Relaxed structures from a DFT study of the Al-terminated θ-CuAl2(110) / CsCl-type IrAl(110) junction

They can include metastable forms and reference structures, such as a clean host or a free molecule. Learned potentials proposed many of the starting structures, and made any amorphous part.

The stack (94 Al, 32 Cu and 40 Ir atoms), relaxed in r2SCAN under constraints:
166
Lattice="8.4772 0 0 -4.2386 11.9865 0 0 0 35" pbc="T T F"
Al 7.127 0 6.5
Al 2.889 2.397 6.5
Al -1.35 4.795 6.5
Al 2.889 7.192 6.5
Al -1.35 9.589 6.5
Cu 0.769 1.199 7.272
Cu 5.008 1.199 7.272
Cu 0.769 3.596 7.272
Cu 5.008 3.596 7.272
Cu 0.769 5.993 7.272
Cu 5.008 5.993 7.272
Cu 0.769 8.391 7.272
Cu 5.008 8.391 7.272
Cu -3.469 10.788 7.272
Cu 0.769 10.788 7.272
Al 2.889 0 8.045
Al 7.127 2.397 8.045
Al 2.889 4.795 8.045
Al -1.35 7.192 8.045
Al 2.889 9.589 8.045
Al 0.001 0 9.396
Al 5.777 0 9.396
Al 1.538 2.397 9.396
Al 4.239 2.397 9.396
Al 0.001 4.795 9.396
Al 5.777 4.795 9.396
Al 1.538 7.192 9.396
Al 4.239 7.192 9.396
Al -2.7 9.589 9.396
Al 0.001 9.589 9.396
Al 2.889 0 10.747
Al 7.127 2.397 10.747
Al 2.889 4.795 10.747
Al -1.35 7.192 10.747
Al 2.889 9.589 10.747
Cu 5.016 8.393 11.448
Cu 0.768 1.203 11.502
Cu 5.013 1.18 11.532
Cu 0.768 3.607 11.538
Cu 5.004 3.582 11.526
Cu 0.766 6.011 11.521
Cu 5.008 6.001 11.507
Cu 0.754 8.397 11.495
Cu -3.451 10.802 11.464
Cu 0.762 10.789 11.512
Al 2.88 7.203 12.228
Al -1.346 9.596 12.249
Al 2.885 2.351 12.321
Al -1.355 4.827 12.292
Al 2.893 11.977 12.285
Al 4.059 9.616 13.393
Al 0.165 2.313 13.645
Al 5.707 2.38 13.623
Al 1.444 4.84 13.627
Al 4.356 4.858 13.592
Al 5.726 7.359 13.619
Al -0.03 7.237 13.685
Al 1.372 9.619 13.707
Al -2.755 11.874 13.672
Al -0.022 11.96 13.708
Al 2.771 7.456 14.891
Al -1.297 9.646 14.944
Al 2.897 2.301 15.037
Al -1.297 4.871 15
Al 3.005 11.696 14.999
Cu 4.834 8.901 15.51
Cu 7.173 2.296 15.557
Cu 2.936 4.942 15.555
Cu 5.006 1.176 15.801
Cu 0.809 3.562 15.813
Cu 5.044 3.664 15.787
Cu 0.729 6.026 15.816
Cu 0.834 1.018 15.881
Al 5.032 6.215 15.995
Cu 0.73 8.39 15.989
Cu 0.809 10.793 16.005
Al -3.256 10.846 17.058
Al 3.049 0.615 17.314
Cu -1.066 9.507 17.345
Al 2.744 9.519 17.261
Al -1.145 6.731 17.376
Al 6.987 0.658 17.46
Al 2.858 3.564 17.51
Al 7.066 3.675 17.506
Al 2.664 6.55 17.49
Cu 5.048 8.071 17.678
Al 0.68 9.579 19.375
Ir -1.462 11.1 19.442
Al 0.716 0.645 19.468
Al 4.946 0.592 19.492
Ir 2.846 2.097 19.506
Ir 7.072 2.086 19.543
Al 0.721 3.578 19.509
Al 4.963 3.589 19.511
Ir -1.378 5.075 19.532
Al 4.963 6.487 19.514
Al 0.712 6.576 19.548
Ir -1.42 8.062 19.545
Ir 2.839 8.083 19.484
Ir 2.838 11.072 19.452
Ir 2.824 5.079 19.567
Al 4.95 9.596 19.586
Al 2.84 0.576 21.603
Al 7.074 0.577 21.618
Al 2.839 3.571 21.649
Al 7.08 3.587 21.646
Al -1.399 6.587 21.639
Al 2.839 6.592 21.639
Ir 0.726 8.096 21.635
Al -1.399 9.591 21.602
Al 2.834 9.582 21.608
Ir 0.718 11.069 21.612
Ir 0.723 2.083 21.666
Ir 4.957 2.08 21.663
Ir 0.721 5.083 21.68
Ir 4.961 5.077 21.68
Ir 4.95 8.074 21.671
Ir -3.525 11.088 21.653
Ir -1.392 8.085 23.747
Ir -1.394 11.075 23.74
Ir 2.837 11.074 23.742
Al 0.722 0.588 23.776
Al 4.96 0.58 23.761
Ir 2.842 2.078 23.755
Ir 7.079 2.081 23.754
Al 0.723 3.581 23.779
Al 4.961 3.577 23.779
Ir -1.396 5.085 23.761
Ir 2.842 5.082 23.76
Al 0.722 6.589 23.768
Al 4.961 6.581 23.781
Ir 2.837 8.084 23.751
Al 0.721 9.581 23.762
Al 4.961 9.579 23.768
Al 2.843 0.587 25.867
Al 7.082 0.587 25.867
Ir 0.724 2.085 25.867
Ir 4.963 2.085 25.867
Al 2.843 3.583 25.867
Al 7.082 3.583 25.867
Ir 0.724 5.081 25.867
Ir 4.963 5.081 25.867
Al -1.395 6.58 25.867
Al 2.843 6.58 25.867
Ir 0.724 8.078 25.867
Ir 4.963 8.078 25.867
Al -1.395 9.576 25.867
Al 2.843 9.576 25.867
Ir -3.515 11.075 25.867
Ir 0.724 11.075 25.867
Al 0.724 0.587 27.982
Al 4.963 0.587 27.982
Ir 2.843 2.085 27.982
Ir 7.082 2.085 27.982
Al 0.724 3.583 27.982
Al 4.963 3.583 27.982
Ir -1.395 5.081 27.982
Ir 2.843 5.081 27.982
Al 0.724 6.58 27.982
Al 4.963 6.58 27.982
Ir -1.395 8.078 27.982
Ir 2.843 8.078 27.982
Al 0.724 9.576 27.982
Al 4.963 9.576 27.982
Ir -1.395 11.075 27.982
Ir 2.843 11.075 27.982

One of the parted halves (50 Al and 30 Cu atoms), relaxed in r2SCAN with the first 35 atoms held:
80
Lattice="8.4772 0 0 -4.2386 11.9865 0 0 0 35" pbc="T T F"
Al 7.127 0 6.5
Al 2.889 2.397 6.5
Al -1.35 4.795 6.5
Al 2.889 7.192 6.5
Al -1.35 9.589 6.5
Cu 0.769 1.199 7.272
Cu 5.008 1.199 7.272
Cu 0.769 3.596 7.272
Cu 5.008 3.596 7.272
Cu 0.769 5.993 7.272
Cu 5.008 5.993 7.272
Cu 0.769 8.391 7.272
Cu 5.008 8.391 7.272
Cu -3.469 10.788 7.272
Cu 0.769 10.788 7.272
Al 2.889 0 8.045
Al 7.127 2.397 8.045
Al 2.889 4.795 8.045
Al -1.35 7.192 8.045
Al 2.889 9.589 8.045
Al 0.001 0 9.396
Al 5.777 0 9.396
Al 1.538 2.397 9.396
Al 4.239 2.397 9.396
Al 0.001 4.795 9.396
Al 5.777 4.795 9.396
Al 1.538 7.192 9.396
Al 4.239 7.192 9.396
Al -2.7 9.589 9.396
Al 0.001 9.589 9.396
Al 2.889 0 10.747
Al 7.127 2.397 10.747
Al 2.889 4.795 10.747
Al -1.35 7.192 10.747
Al 2.889 9.589 10.747
Cu 0.77 1.199 11.499
Cu 5.008 1.199 11.498
Cu 0.769 3.596 11.497
Cu 5.008 3.596 11.499
Cu 0.769 5.993 11.499
Cu 5.008 5.993 11.498
Cu 0.77 8.39 11.497
Cu 5.008 8.39 11.499
Cu -3.469 10.788 11.497
Cu 0.77 10.788 11.499
Al 7.127 0 12.291
Al 2.889 2.398 12.291
Al -1.35 4.794 12.291
Al 2.889 7.192 12.291
Al -1.35 9.589 12.29
Al 1.519 0.002 13.598
Al 0.02 2.396 13.599
Al 5.757 2.4 13.598
Al 1.518 4.796 13.598
Al 4.259 4.792 13.598
Al 0.02 7.189 13.598
Al 5.757 7.194 13.598
Al 1.518 9.591 13.598
Al 4.259 9.587 13.598
Al 0.02 11.985 13.598
Al 7.127 0.001 15.02
Al 2.888 2.398 15.019
Al -1.35 4.794 15.019
Al 2.889 7.191 15.019
Al -1.35 9.589 15.018
Cu 0.769 1.199 15.705
Cu 5.008 1.199 15.705
Cu 0.769 3.596 15.705
Cu 5.008 3.596 15.705
Cu 0.77 5.993 15.705
Cu 5.008 5.993 15.704
Cu 0.77 8.39 15.704
Cu 5.008 8.391 15.704
Cu -3.47 10.788 15.704
Cu 0.77 10.788 15.705
Al 2.889 0 16.186
Al 7.127 2.398 16.19
Al 2.889 4.795 16.189
Al -1.35 7.192 16.187
Al 2.889 9.589 16.187

One of the parted halves (40 Al and 40 Ir atoms), relaxed in r2SCAN with the first 32 atoms held:
80
Lattice="8.4772 0 0 -4.2386 11.9865 0 0 0 35" pbc="T T F"
Ir 0.81 1.396 25.845
Ir 5.048 1.396 25.845
Al 2.929 2.894 25.845
Al 7.168 2.894 25.845
Ir 0.81 4.393 25.845
Ir 5.048 4.393 25.845
Al -1.309 5.891 25.845
Al 2.929 5.891 25.845
Ir 0.81 7.389 25.845
Ir 5.048 7.389 25.845
Al -1.309 8.888 25.845
Al 2.929 8.888 25.845
Ir -3.429 10.386 25.845
Ir 0.81 10.386 25.845
Al -1.309 11.884 25.845
Al 2.929 11.884 25.845
Ir 2.929 1.396 27.96
Ir 7.168 1.396 27.96
Al 0.81 2.894 27.96
Al 5.048 2.894 27.96
Ir -1.309 4.393 27.96
Ir 2.929 4.393 27.96
Al 0.81 5.891 27.96
Al 5.048 5.891 27.96
Ir -1.309 7.389 27.96
Ir 2.929 7.389 27.96
Al 0.81 8.888 27.96
Al 5.048 8.888 27.96
Ir -1.309 10.386 27.96
Ir 2.929 10.386 27.96
Al -3.429 11.884 27.96
Al 0.81 11.884 27.96
Al 0.81 2.894 19.382
Al 5.047 2.894 19.382
Al 0.809 5.89 19.382
Al 5.048 5.891 19.382
Al 0.809 8.887 19.382
Al 5.048 8.887 19.382
Al -3.43 11.884 19.383
Al 0.81 11.885 19.383
Ir 2.929 1.395 19.606
Ir 7.168 1.397 19.606
Ir -1.31 4.392 19.606
Ir 2.929 4.393 19.606
Ir -1.31 7.389 19.605
Ir 2.929 7.389 19.605
Ir -1.31 10.386 19.606
Ir 2.929 10.386 19.606
Al 2.929 2.894 21.587
Al 7.167 2.894 21.588
Al -1.31 5.891 21.587
Al 2.929 5.891 21.588
Al -1.31 8.887 21.587
Al 2.929 8.887 21.587
Al -1.31 11.884 21.588
Al 2.929 11.884 21.587
Ir 0.809 1.396 21.675
Ir 5.048 1.396 21.675
Ir 0.809 4.393 21.675
Ir 5.048 4.393 21.675
Ir 0.809 7.389 21.675
Ir 5.048 7.389 21.675
Ir -3.429 10.386 21.675
Ir 0.809 10.386 21.675
Ir 2.929 1.396 23.744
Ir 7.167 1.396 23.744
Al 0.81 2.894 23.736
Al 5.048 2.894 23.736
Ir -1.31 4.393 23.744
Ir 2.929 4.393 23.744
Al 0.81 5.891 23.736
Al 5.048 5.891 23.736
Ir -1.31 7.389 23.744
Ir 2.929 7.389 23.744
Al 0.81 8.887 23.736
Al 5.048 8.887 23.736
Ir -1.31 10.386 23.744
Ir 2.929 10.386 23.744
Al -3.429 11.884 23.736
Al 0.81 11.884 23.736
